Relaxed crystal structures

U2ScB6C3 (P6/mmm), relaxed in r2SCAN:
{"group": "P6/mmm", "cell": {"a": 6.526, "c": 3.431}, "sites": [["U", "2c", "1/3", "2/3", 0], ["Sc", "1a", 0, 0, 0], ["B", "6k", 0.2721, 0, 0.5], ["C", "3g", 0.5, 0, 0.5]]}

BeB2C2 (Pmm2), relaxed in r2SCAN:
{"group": "Pmm2", "cell": {"a": 2.726, "b": 6.184, "c": 4.68}, "sites": [["Be", "2g", 0, 0.2239, 0], ["C", "1a", 0, 0, 0.2905], ["B", "1a", 0, 0, 0.6216], ["B", "1c", 0.5, 0, 0.1391], ["C", "1c", 0.5, 0, 0.798], ["C", "1b", 0, 0.5, -0.0134], ["B", "1b", 0, 0.5, 0.3357], ["C", "1d", 0.5, 0.5, 0.486], ["B", "1d", 0.5, 0.5, 0.8093]]}

MoTc2B4C (P3m1), relaxed in r2SCAN:
{"group": "P3m1", "cell": {"a": 2.892, "c": 10.3}, "sites": [["C", "1b", "1/3", "2/3", 0], ["Mo", "1a", 0, 0, 0.1416], ["B", "1b", "1/3", "2/3", 0.2944], ["B", "1a", 0, 0, 0.3593], ["Tc", "1b", "1/3", "2/3", 0.509], ["B", "1a", 0, 0, 0.6537], ["B", "1b", "1/3", "2/3", 0.7236], ["Tc", "1a", 0, 0, 0.8686]]}

Tc3B4C (P-6m2), relaxed in r2SCAN:
{"group": "P-6m2", "cell": {"a": 2.884, "c": 10.164}, "sites": [["Tc", "1a", 0, 0, 0], ["B", "2h", "1/3", "2/3", 0.1475], ["B", "2g", 0, 0, 0.2183], ["Tc", "2h", "1/3", "2/3", 0.3636], ["C", "1b", 0, 0, 0.5]]}

Tc2B2C (P63/mmc), relaxed in r2SCAN:
{"group": "P6_3/mmc", "cell": {"a": 2.877, "c": 12.921}, "sites": [["Tc", "4f", "1/3", "2/3", 0.1426], ["B", "4f", "1/3", "2/3", 0.9721], ["C", "2d", "1/3", "2/3", 0.75]]}

Mo5B4C (P-4m2), relaxed in r2SCAN:
{"group": "P-4m2", "cell": {"a": 3.099, "c": 10.808}, "sites": [["C", "1a", 0, 0, 0], ["Mo", "1b", 0.5, 0.5, 0], ["Mo", "2e", 0, 0, 0.1917], ["B", "2f", 0.5, 0.5, 0.2551], ["B", "2g", 0, 0.5, 0.6501], ["Mo", "2g", 0, 0.5, 0.4186]]}

Tc3B4C (P63/mmc), relaxed in r2SCAN:
{"group": "P6_3/mmc", "cell": {"a": 2.898, "c": 20.11}, "sites": [["C", "2a", 0, 0, 0], ["Tc", "2b", 0, 0, 0.25], ["Tc", "4f", "1/3", "2/3", 0.0666], ["B", "4e", 0, 0, 0.1399], ["B", "4f", "1/3", "2/3", 0.1754]]}
